Relaxed structures from a DFT study of Ge on Rh's site at the antiphase boundary on (110) in RhAl (Pm-3m)

They can include metastable forms and reference structures, such as a clean host or a free molecule. Learned potentials proposed many of the starting structures, and made any amorphous part.

A guest at one site (Al66GeRh65), relaxed in r2SCAN:
132
Lattice="0 8.4251 0 -8.9361 0 0 -1.4894 0.828 23.3657" pbc="T T T"
Rh -8.933 1.663 0.919
Rh -5.955 1.663 0.918
Rh -2.975 1.663 0.917
Al -7.444 3.769 0.92
Al -4.466 3.769 0.919
Al -1.486 3.769 0.918
Rh -8.933 5.876 0.918
Rh -5.955 5.876 0.918
Rh -2.976 5.876 0.916
Al -7.444 7.981 0.921
Al -4.465 7.982 0.921
Al -1.487 7.981 0.921
Al -7.444 1.659 3.031
Al -4.466 1.659 3.029
Al -1.487 1.659 3.03
Rh -8.933 3.766 3.017
Rh -5.955 3.767 3.017
Rh -2.976 3.767 3.012
Al -7.444 5.873 3.031
Al -4.465 5.874 3.028
Al -1.487 5.874 3.028
Rh -8.933 7.979 3.02
Rh -5.956 7.979 3.019
Rh -2.976 7.979 3.017
Rh -8.935 1.654 5.118
Rh -5.955 1.655 5.119
Rh -2.977 1.655 5.111
Al -7.445 3.76 5.134
Al -4.458 3.762 5.126
Al -1.496 3.762 5.126
Rh -8.935 5.871 5.118
Rh -5.955 5.871 5.118
Rh -2.977 5.873 5.113
Al -7.444 7.977 5.143
Al -4.468 7.976 5.14
Al -1.486 7.976 5.14
Rh -8.95 3.744 7.186
Rh -5.941 3.745 7.187
Rh -2.978 3.751 7.192
Rh -8.934 7.973 7.218
Rh -5.957 7.974 7.218
Rh -2.977 7.97 7.199
Al -7.445 1.642 7.273
Al -4.461 1.646 7.27
Al -1.492 1.646 7.27
Al -7.444 5.872 7.254
Al -4.459 5.86 7.266
Al -1.495 5.86 7.266
Al -7.447 3.795 9.214
Rh -2.976 1.581 9.307
Rh -8.937 5.79 9.298
Rh -5.951 5.792 9.298
Rh -2.976 5.779 9.299
Rh -8.922 1.601 9.354
Rh -5.967 1.6 9.356
Al -4.453 3.707 9.39
Al -1.502 3.706 9.391
Al -7.446 7.901 9.396
Al -4.447 7.903 9.374
Al -1.508 7.904 9.375
Ge -7.437 2.438 11.409
Al -2.974 0.47 11.605
Al -2.974 4.621 11.607
Al -8.969 4.71 11.615
Al -5.915 4.714 11.614
Al -9.026 8.76 11.615
Al -5.859 8.757 11.616
Rh -4.523 2.572 11.71
Rh -1.437 2.572 11.714
Rh -7.444 6.771 11.704
Rh -4.424 6.768 11.696
Rh -1.526 6.768 11.697
Al -2.976 2.505 13.72
Al -8.935 6.719 13.725
Al -5.951 6.719 13.725
Al -2.975 6.712 13.747
Rh -7.442 8.886 13.72
Al -8.965 2.512 13.772
Al -5.92 2.512 13.774
Rh -7.442 4.582 13.775
Rh -4.469 4.601 13.788
Rh -1.479 4.602 13.789
Rh -4.463 8.826 13.795
Rh -1.486 8.825 13.796
Al -8.927 8.822 15.848
Al -5.959 8.821 15.848
Rh -7.443 2.498 15.863
Rh -4.455 2.497 15.894
Rh -1.494 2.497 15.894
Al -8.929 4.609 15.854
Al -5.957 4.609 15.854
Al -2.975 4.605 15.856
Rh -7.443 6.733 15.868
Rh -4.469 6.708 15.875
Rh -1.481 6.708 15.876
Al -2.975 8.814 15.863
Al -8.931 2.498 17.964
Al -5.956 2.498 17.964
Al -2.975 2.497 17.977
Rh -7.444 4.603 17.967
Rh -4.465 4.604 17.976
Rh -1.486 4.605 17.977
Al -8.93 6.712 17.963
Al -5.957 6.712 17.962
Al -2.976 6.708 17.965
Rh -7.444 8.825 17.976
Rh -4.465 8.812 17.975
Rh -1.485 8.812 17.976
Rh -7.444 2.498 20.081
Rh -4.467 2.495 20.076
Rh -1.485 2.495 20.077
Al -8.933 4.602 20.072
Al -5.955 4.602 20.072
Al -2.976 4.602 20.073
Rh -7.444 6.708 20.073
Rh -4.466 6.707 20.076
Rh -1.486 6.707 20.077
Al -8.932 8.814 20.073
Al -5.955 8.814 20.073
Al -2.976 8.813 20.073
Al -8.933 2.493 22.181
Al -5.955 2.493 22.181
Al -2.976 2.493 22.179
Rh -7.444 4.601 22.18
Rh -4.465 4.599 22.179
Rh -1.486 4.599 22.18
Al -8.933 6.706 22.179
Al -5.954 6.706 22.179
Al -2.976 6.706 22.179
Rh -7.444 8.811 22.18
Rh -4.465 8.812 22.179
Rh -1.486 8.812 22.18

A guest at one site (Al66GeRh65), relaxed in r2SCAN:
132
Lattice="0 8.4251 0 -8.9361 0 0 -1.4894 0.828 23.3657" pbc="T T T"
Rh -8.928 1.662 0.922
Rh -5.949 1.664 0.924
Rh -2.97 1.663 0.922
Al -7.439 3.768 0.926
Al -4.46 3.769 0.926
Al -1.482 3.769 0.926
Rh -8.928 5.875 0.922
Rh -5.949 5.874 0.925
Rh -2.971 5.875 0.922
Al -7.439 7.981 0.926
Al -4.459 7.981 0.926
Al -1.482 7.981 0.924
Al -7.439 1.661 3.032
Al -4.46 1.66 3.03
Al -1.482 1.66 3.03
Rh -8.928 3.767 3.02
Rh -5.949 3.767 3.021
Rh -2.971 3.767 3.019
Al -7.439 5.872 3.034
Al -4.46 5.872 3.034
Al -1.482 5.872 3.033
Rh -8.928 7.979 3.018
Rh -5.95 7.98 3.019
Rh -2.97 7.98 3.018
Rh -8.93 1.658 5.111
Rh -5.95 1.658 5.112
Rh -2.971 1.657 5.11
Al -7.439 3.764 5.141
Al -4.46 3.764 5.141
Al -1.483 3.764 5.14
Rh -8.929 5.869 5.115
Rh -5.951 5.869 5.116
Rh -2.971 5.871 5.114
Al -7.439 7.973 5.136
Al -4.463 7.973 5.134
Al -1.48 7.973 5.134
Al -7.438 1.646 7.246
Rh -8.929 3.756 7.199
Rh -5.951 3.755 7.199
Rh -2.972 3.754 7.198
Rh -8.929 7.96 7.193
Rh -5.951 7.961 7.195
Rh -2.972 7.963 7.187
Al -4.454 1.648 7.256
Al -1.489 1.648 7.255
Al -7.439 5.858 7.275
Al -4.463 5.854 7.269
Al -1.48 5.853 7.269
Rh -8.929 1.591 9.266
Rh -5.947 1.591 9.269
Rh -2.97 1.576 9.296
Rh -8.931 5.789 9.319
Rh -5.946 5.789 9.319
Rh -2.97 5.784 9.303
Al -4.44 7.898 9.343
Al -1.505 7.898 9.343
Al -7.44 3.698 9.376
Al -4.459 3.696 9.388
Al -1.485 3.696 9.387
Al -7.44 7.911 9.369
Al -9.04 0.461 11.463
Al -5.835 0.461 11.465
Al -2.969 0.46 11.602
Al -8.928 4.666 11.615
Al -5.945 4.666 11.615
Al -2.969 4.669 11.603
Rh -7.44 2.545 11.713
Rh -4.46 2.576 11.705
Rh -1.48 2.577 11.706
Rh -7.439 6.84 11.742
Rh -4.467 6.8 11.694
Rh -1.474 6.8 11.696
Ge -7.439 8.81 13.553
Al -2.97 2.484 13.736
Al -8.962 2.567 13.743
Al -5.915 2.566 13.741
Al -8.977 6.642 13.75
Al -5.899 6.643 13.749
Al -2.97 6.733 13.733
Rh -7.437 4.61 13.803
Rh -4.433 4.611 13.803
Rh -1.506 4.611 13.803
Rh -4.497 8.818 13.794
Rh -1.437 8.818 13.796
Rh -7.437 2.518 15.901
Rh -4.463 2.486 15.88
Rh -1.474 2.487 15.882
Al -8.929 4.604 15.879
Al -5.946 4.604 15.879
Al -2.97 4.603 15.873
Rh -7.438 6.702 15.88
Rh -4.463 6.718 15.885
Rh -1.476 6.718 15.886
Al -8.923 8.821 15.878
Al -5.951 8.821 15.876
Al -2.97 8.817 15.85
Al -8.923 2.498 17.978
Al -5.952 2.498 17.978
Al -2.97 2.492 17.97
Rh -7.438 4.607 18.03
Rh -4.46 4.599 17.983
Rh -1.48 4.6 17.984
Al -8.921 6.708 17.976
Al -5.954 6.707 17.976
Al -2.97 6.709 17.973
Rh -7.438 8.813 17.969
Rh -4.455 8.813 17.99
Rh -1.484 8.813 17.991
Rh -7.438 2.479 20.094
Rh -4.459 2.494 20.083
Rh -1.482 2.494 20.084
Al -8.926 4.6 20.089
Al -5.951 4.6 20.089
Al -2.971 4.599 20.083
Rh -7.438 6.72 20.096
Rh -4.459 6.703 20.084
Rh -1.482 6.703 20.084
Al -8.926 8.812 20.081
Al -5.95 8.812 20.081
Al -2.971 8.812 20.083
Al -8.927 2.49 22.188
Al -5.949 2.491 22.188
Al -2.971 2.492 22.186
Rh -7.439 4.598 22.189
Rh -4.459 4.598 22.188
Rh -1.482 4.597 22.188
Al -8.928 6.705 22.188
Al -5.949 6.705 22.188
Al -2.971 6.704 22.186
Rh -7.439 8.81 22.197
Rh -4.46 8.811 22.185
Rh -1.481 8.81 22.186

A guest at one site (Al66GeRh65), relaxed in r2SCAN:
132
Lattice="0 8.4251 0 -8.9361 0 0 -1.4894 0.828 23.3657" pbc="T T T"
Rh -8.932 1.661 0.917
Rh -5.952 1.66 0.929
Rh -2.973 1.661 0.916
Al -7.442 3.765 0.924
Al -4.462 3.765 0.923
Al -1.485 3.766 0.92
Rh -8.932 5.873 0.919
Rh -5.953 5.873 0.923
Rh -2.973 5.873 0.919
Al -7.442 7.98 0.924
Al -4.463 7.981 0.924
Al -1.485 7.98 0.92
Al -7.442 1.659 3.029
Al -4.463 1.66 3.029
Al -1.485 1.659 3.026
Rh -8.932 3.767 3.014
Rh -5.953 3.767 3.016
Rh -2.973 3.767 3.013
Al -7.442 5.872 3.029
Al -4.463 5.872 3.029
Al -1.485 5.872 3.029
Rh -8.932 7.979 3.014
Rh -5.953 7.979 3.017
Rh -2.974 7.979 3.013
Rh -8.932 1.658 5.106
Rh -5.954 1.658 5.107
Rh -2.974 1.659 5.105
Al -7.442 3.763 5.134
Al -4.465 3.763 5.133
Al -1.485 3.763 5.132
Rh -8.932 5.87 5.107
Rh -5.954 5.87 5.108
Rh -2.975 5.87 5.106
Al -7.442 7.975 5.135
Al -4.464 7.975 5.135
Al -1.486 7.975 5.134
Rh -8.932 3.753 7.188
Rh -5.954 3.754 7.188
Rh -2.975 3.754 7.185
Rh -8.932 7.964 7.188
Rh -5.954 7.964 7.189
Rh -2.975 7.964 7.185
Al -7.442 1.645 7.257
Al -4.464 1.644 7.254
Al -1.485 1.645 7.253
Al -7.442 5.859 7.261
Al -4.463 5.86 7.259
Al -1.486 5.859 7.259
Rh -8.932 1.57 9.284
Rh -5.95 1.571 9.285
Rh -2.973 1.566 9.278
Rh -8.933 5.789 9.292
Rh -5.95 5.788 9.293
Rh -2.972 5.793 9.291
Al -7.442 3.698 9.366
Al -4.46 3.702 9.355
Al -1.49 3.7 9.356
Al -7.443 7.909 9.369
Al -4.464 7.907 9.372
Al -1.486 7.908 9.373
Al -2.972 0.446 11.591
Al -8.93 0.452 11.588
Al -5.95 0.452 11.587
Rh -4.433 2.581 11.63
Rh -1.516 2.582 11.633
Al -8.932 4.673 11.59
Al -5.949 4.672 11.59
Al -2.972 4.684 11.593
Rh -7.444 2.581 11.655
Rh -7.441 6.79 11.679
Rh -4.468 6.794 11.687
Rh -1.479 6.795 11.688
Al -9.009 2.509 13.593
Al -5.874 2.509 13.592
Al -2.973 2.506 13.71
Al -8.922 6.718 13.715
Al -5.96 6.718 13.714
Al -2.973 6.718 13.715
Rh -7.441 4.583 13.803
Rh -4.462 4.61 13.787
Rh -1.482 4.609 13.788
Rh -4.463 8.825 13.79
Rh -1.481 8.825 13.792
Rh -7.439 8.854 13.807
Ge -7.44 2.482 15.68
Rh -4.503 2.489 15.863
Rh -1.441 2.489 15.865
Al -2.973 4.575 15.852
Al -8.954 4.655 15.867
Al -5.926 4.655 15.866
Rh -7.44 6.702 15.875
Rh -4.441 6.701 15.879
Rh -1.504 6.701 15.879
Al -8.959 8.747 15.87
Al -5.921 8.747 15.87
Al -2.973 8.831 15.853
Al -2.973 2.489 17.947
Al -8.914 2.49 17.976
Al -5.966 2.49 17.976
Rh -7.441 4.633 18.012
Rh -4.466 4.584 17.973
Rh -1.479 4.585 17.975
Al -8.927 6.702 17.987
Al -5.955 6.702 17.988
Al -2.972 6.701 17.969
Rh -7.441 8.774 18.006
Rh -4.465 8.815 17.976
Rh -1.48 8.815 17.977
Rh -7.441 2.488 20.074
Rh -4.459 2.488 20.083
Rh -1.486 2.488 20.083
Al -8.925 4.598 20.085
Al -5.957 4.598 20.084
Al -2.973 4.591 20.071
Rh -7.441 6.701 20.145
Rh -4.46 6.7 20.079
Rh -1.486 6.7 20.08
Al -8.924 8.804 20.083
Al -5.958 8.804 20.083
Al -2.973 8.81 20.072
Al -8.93 2.488 22.183
Al -5.952 2.488 22.182
Al -2.974 2.488 22.181
Rh -7.442 4.579 22.2
Rh -4.461 4.596 22.181
Rh -1.485 4.595 22.182
Al -8.93 6.701 22.193
Al -5.952 6.701 22.193
Al -2.974 6.701 22.183
Rh -7.442 8.821 22.199
Rh -4.461 8.806 22.181
Rh -1.485 8.806 22.182

A guest at one site (Al66GeRh65), relaxed in r2SCAN:
132
Lattice="0 8.4251 0 -8.9361 0 0 -1.4894 0.828 23.3657" pbc="T T T"
Rh -8.934 1.664 0.946
Rh -5.949 1.665 0.94
Rh -2.962 1.664 0.945
Al -7.433 3.775 0.946
Al -4.465 3.775 0.945
Al -1.481 3.771 0.937
Rh -8.93 5.877 0.937
Rh -2.969 5.877 0.936
Al -7.432 7.979 0.945
Al -4.466 7.979 0.945
Al -1.481 7.982 0.937
Rh -5.949 5.878 0.983
Rh -8.929 3.77 3.034
Rh -5.949 3.762 3.047
Rh -2.97 3.771 3.034
Al -1.482 5.875 3.05
Rh -8.929 7.982 3.035
Rh -5.949 7.992 3.047
Rh -2.969 7.982 3.034
Al -7.437 1.663 3.053
Al -4.46 1.663 3.052
Al -1.481 1.663 3.055
Al -7.438 5.876 3.057
Al -4.46 5.876 3.057
Rh -8.928 1.661 5.13
Rh -5.95 1.661 5.137
Rh -2.971 1.661 5.13
Rh -8.929 5.873 5.13
Rh -5.95 5.873 5.134
Rh -2.971 5.873 5.13
Al -7.439 3.765 5.159
Al -4.46 3.765 5.159
Al -1.482 3.765 5.156
Al -7.439 7.979 5.159
Al -4.46 7.979 5.159
Al -1.482 7.978 5.157
Rh -8.929 3.755 7.211
Rh -5.95 3.755 7.213
Rh -2.971 3.755 7.211
Rh -8.93 7.966 7.211
Rh -5.95 7.967 7.213
Rh -2.971 7.967 7.212
Al -7.438 1.648 7.282
Al -4.459 1.648 7.283
Al -1.482 1.647 7.28
Al -7.438 5.86 7.282
Al -4.46 5.86 7.282
Al -1.482 5.86 7.281
Rh -8.927 1.574 9.309
Rh -5.946 1.573 9.311
Rh -2.968 1.574 9.311
Rh -8.928 5.786 9.31
Rh -5.949 5.787 9.311
Rh -2.969 5.786 9.311
Al -7.438 3.697 9.392
Al -4.461 3.697 9.392
Al -1.482 3.697 9.393
Al -7.439 7.91 9.393
Al -4.46 7.909 9.394
Al -1.483 7.909 9.394
Al -8.927 0.458 11.609
Al -5.948 0.458 11.609
Al -2.968 0.458 11.611
Al -8.926 4.671 11.61
Al -5.949 4.671 11.61
Al -2.969 4.671 11.61
Rh -7.44 2.58 11.687
Rh -4.461 2.582 11.69
Rh -1.48 2.582 11.691
Rh -7.439 6.794 11.69
Rh -4.459 6.794 11.694
Rh -1.482 6.793 11.693
Al -8.927 2.508 13.719
Al -5.95 2.507 13.718
Al -2.97 2.508 13.711
Al -8.927 6.72 13.719
Al -5.95 6.72 13.719
Al -2.969 6.72 13.724
Rh -7.437 4.607 13.786
Rh -4.457 4.614 13.794
Rh -1.481 4.614 13.795
Rh -7.438 8.831 13.786
Rh -4.458 8.824 13.794
Rh -1.481 8.824 13.795
Al -8.923 4.606 15.847
Al -5.953 4.607 15.847
Al -8.923 8.81 15.848
Al -5.953 8.81 15.847
Rh -7.438 2.494 15.871
Rh -4.447 2.494 15.861
Rh -1.493 2.494 15.862
Al -2.969 4.606 15.854
Rh -7.437 6.707 15.851
Rh -4.457 6.706 15.88
Rh -1.481 6.706 15.882
Al -2.97 8.81 15.853
Al -8.966 2.492 17.896
Al -5.91 2.492 17.894
Al -2.97 2.492 17.972
Rh -7.438 4.599 17.973
Rh -4.46 4.597 17.981
Rh -1.48 4.597 17.983
Al -8.917 6.704 17.954
Al -5.958 6.704 17.954
Al -2.97 6.704 17.962
Rh -7.438 8.808 17.974
Rh -4.46 8.809 17.98
Rh -1.481 8.809 17.982
Ge -7.437 2.485 20.038
Rh -4.49 2.489 20.08
Rh -1.454 2.49 20.082
Al -8.951 4.649 20.088
Al -5.925 4.65 20.088
Al -2.971 4.576 20.083
Rh -7.438 6.702 20.082
Rh -4.441 6.702 20.086
Rh -1.499 6.702 20.087
Al -8.953 8.754 20.087
Al -5.923 8.753 20.087
Al -2.97 8.829 20.082
Al -8.94 2.493 22.238
Al -5.935 2.492 22.239
Al -2.971 2.492 22.183
Rh -7.439 4.621 22.216
Rh -4.461 4.596 22.193
Rh -1.479 4.595 22.195
Al -8.919 6.705 22.212
Al -5.958 6.704 22.212
Al -2.97 6.704 22.2
Rh -7.439 8.791 22.213
Rh -4.46 8.813 22.193
Rh -1.479 8.813 22.194

A guest at one site (Al66GeRh65), relaxed in r2SCAN:
132
Lattice="0 8.4251 0 -8.9361 0 0 -1.4894 0.828 23.3657" pbc="T T T"
Rh -8.929 1.663 0.93
Rh -5.952 1.676 0.944
Rh -2.973 1.662 0.929
Al -7.431 3.769 0.948
Al -4.472 3.769 0.948
Al -1.483 3.769 0.938
Rh -8.93 5.876 0.929
Rh -5.952 5.863 0.943
Rh -2.973 5.876 0.928
Al -1.484 7.981 0.924
Al -7.466 7.982 0.99
Al -4.436 7.981 0.989
Al -1.484 1.664 3.045
Rh -8.932 3.769 3.033
Rh -2.971 3.769 3.032
Al -1.484 5.872 3.045
Rh -8.939 7.981 3.046
Rh -5.952 7.982 3.039
Rh -2.963 7.981 3.045
Al -7.436 1.666 3.052
Al -4.467 1.665 3.051
Rh -5.951 3.769 3.071
Al -7.435 5.87 3.052
Al -4.468 5.87 3.051
Rh -8.932 1.66 5.129
Rh -5.952 1.652 5.139
Rh -2.973 1.66 5.128
Rh -8.932 5.871 5.129
Rh -5.952 5.879 5.139
Rh -2.973 5.871 5.128
Al -7.441 3.764 5.163
Al -4.463 3.764 5.163
Al -1.484 3.764 5.157
Al -7.44 7.976 5.162
Al -4.463 7.976 5.161
Al -1.484 7.976 5.166
Rh -8.932 3.753 7.212
Rh -5.953 3.753 7.215
Rh -2.973 3.753 7.213
Rh -8.931 7.966 7.214
Rh -5.952 7.966 7.219
Rh -2.973 7.965 7.213
Al -7.44 1.646 7.284
Al -4.462 1.646 7.284
Al -1.484 1.646 7.281
Al -7.44 5.859 7.283
Al -4.462 5.859 7.283
Al -1.484 5.858 7.282
Rh -8.93 1.572 9.312
Rh -5.95 1.573 9.314
Rh -2.971 1.572 9.312
Rh -8.93 5.785 9.311
Rh -5.95 5.784 9.313
Rh -2.972 5.785 9.313
Al -7.442 3.695 9.395
Al -4.462 3.694 9.395
Al -1.484 3.695 9.395
Al -7.44 7.907 9.396
Al -4.463 7.908 9.396
Al -1.485 7.907 9.395
Al -8.929 0.456 11.61
Al -5.952 0.456 11.61
Al -2.971 0.457 11.611
Al -8.93 4.669 11.611
Al -5.951 4.669 11.612
Al -2.972 4.669 11.612
Rh -7.443 2.58 11.693
Rh -4.463 2.579 11.695
Rh -1.485 2.579 11.693
Rh -7.442 6.79 11.692
Rh -4.463 6.792 11.694
Rh -1.485 6.791 11.694
Al -8.93 2.505 13.723
Al -5.952 2.505 13.723
Al -2.972 2.506 13.724
Al -8.931 6.718 13.722
Al -5.952 6.718 13.722
Al -2.972 6.717 13.725
Rh -7.439 4.611 13.791
Rh -4.461 4.611 13.794
Rh -1.483 4.611 13.793
Rh -7.441 8.823 13.787
Rh -4.462 8.823 13.792
Rh -1.483 8.823 13.792
Al -8.929 4.6 15.843
Al -5.952 4.6 15.843
Al -2.972 4.6 15.849
Al -8.93 8.813 15.845
Al -5.952 8.813 15.844
Al -2.972 8.813 15.84
Rh -7.44 2.485 15.867
Rh -4.461 2.492 15.877
Rh -1.484 2.493 15.878
Rh -7.44 6.712 15.867
Rh -4.461 6.704 15.877
Rh -1.484 6.704 15.878
Rh -7.441 4.595 17.935
Al -8.925 2.494 17.955
Al -5.957 2.494 17.954
Al -2.972 2.492 17.961
Rh -4.46 4.595 17.973
Rh -1.485 4.595 17.974
Al -8.925 6.698 17.955
Al -5.957 6.698 17.954
Al -2.973 6.7 17.961
Rh -7.441 8.807 17.967
Rh -4.453 8.808 17.96
Rh -1.493 8.808 17.961
Al -8.957 8.808 20.016
Al -5.926 8.807 20.016
Rh -7.441 2.5 20.064
Rh -4.463 2.488 20.077
Rh -1.483 2.488 20.078
Al -8.921 4.595 20.058
Al -5.961 4.595 20.058
Al -2.973 4.595 20.068
Rh -7.441 6.688 20.062
Rh -4.463 6.701 20.076
Rh -1.483 6.702 20.078
Al -2.973 8.808 20.082
Al -8.955 2.543 22.186
Al -5.927 2.543 22.187
Al -2.973 2.47 22.186
Rh -7.441 4.596 22.186
Rh -4.443 4.596 22.186
Rh -1.502 4.596 22.186
Al -8.955 6.648 22.185
Al -5.927 6.649 22.185
Al -2.973 6.722 22.185
Ge -7.441 8.808 22.185
Rh -4.489 8.808 22.184
Rh -1.456 8.809 22.187
